Monoclinic Sc4Ni6SnGe3 from first principles

Sc4Ni6SnGe3 was built from Sc2Ni3Sn2 (R3m; itself a constructed crystal) by replacing 75% of the Sn by Ge in an ordered pattern.

Method
The geometry is from r2SCAN (VASP, 500 eV cutoff) under symmetry constraints. Values from the machine-learned potential MACE-MPA-0 and BEEF-vdW (VASP) follow a separate relaxation.

Computing times, on virtual CPUs of a shared Intel Xeon server
Method | k-points | One run
r2SCAN (VASP) | 7×4×4 | 4.1 min on 16 CPUs
BEEF-vdW (VASP) | 7×4×4 | 3.5 min on 8 CPUs
MACE-MPA-0 | n/a | under 1 s on 1 CPU
One run is the wall time to compute the 14-atom cell from scratch, at fixed geometry with those k-points, plus any analysis of its bands, orbitals and charges, which differs between methods.

The properties listed below are for a state with no moment on Ni. BEEF-vdW is a GGA with nonlocal correlation for dispersion forces, fitted with surface chemistry in mind. The density of states is a broadened average over interpolated bands, and can be 20% or more from the value at the Fermi level itself.

Structure
The crystal is monoclinic, Pm (No. 6), with a = 7.302 Å, b = 4.185 Å, c = 7.415 Å, β = 109.3°. Its sites are Sc 1a (0.983, 0, 0.998), 1b (0.516, 1/2, 0.005), 1b (0.991, 1/2, 0.474), 1a (0.496, 0, 0.479); Ni 1a (0.118, 0, 0.369), 1b (0.632, 1/2, 0.369), 1b (0.115, 1/2, 0.844), 1a (0.610, 0, 0.844), 1a (0.879, 0, 0.628), 1b (0.375, 1/2, 0.638); Ge 1a (0.244, 0, 0.738), 1b (0.745, 1/2, 0.734), 1a (0.749, 0, 0.247); Sn 1b (0.247, 1/2, 0.230).

Stability
At 0 K, MACE-MPA-0 finds no imaginary vibration in a supercell of 28 atoms. Its r2SCAN energy of mixing from Sc2Ni3Sn2 and Sc2Ni3Ge2 in the R3m structure is +11 meV/atom.

Properties
Property | r2SCAN | MACE-MPA-0 | BEEF-vdW
Formation energy (eV/atom) | −0.639 | −0.626 | −0.600
Volume per atom (Å³) | 15.27 | 15.56 | 15.75
Bulk modulus (GPa) | n/a | 123 | n/a
Density of states within 0.4 eV of E_F (states/eV per atom) | 0.62 | n/a | 0.67

It has no band gap in r2SCAN, and the states at the Fermi level are mainly Ni d.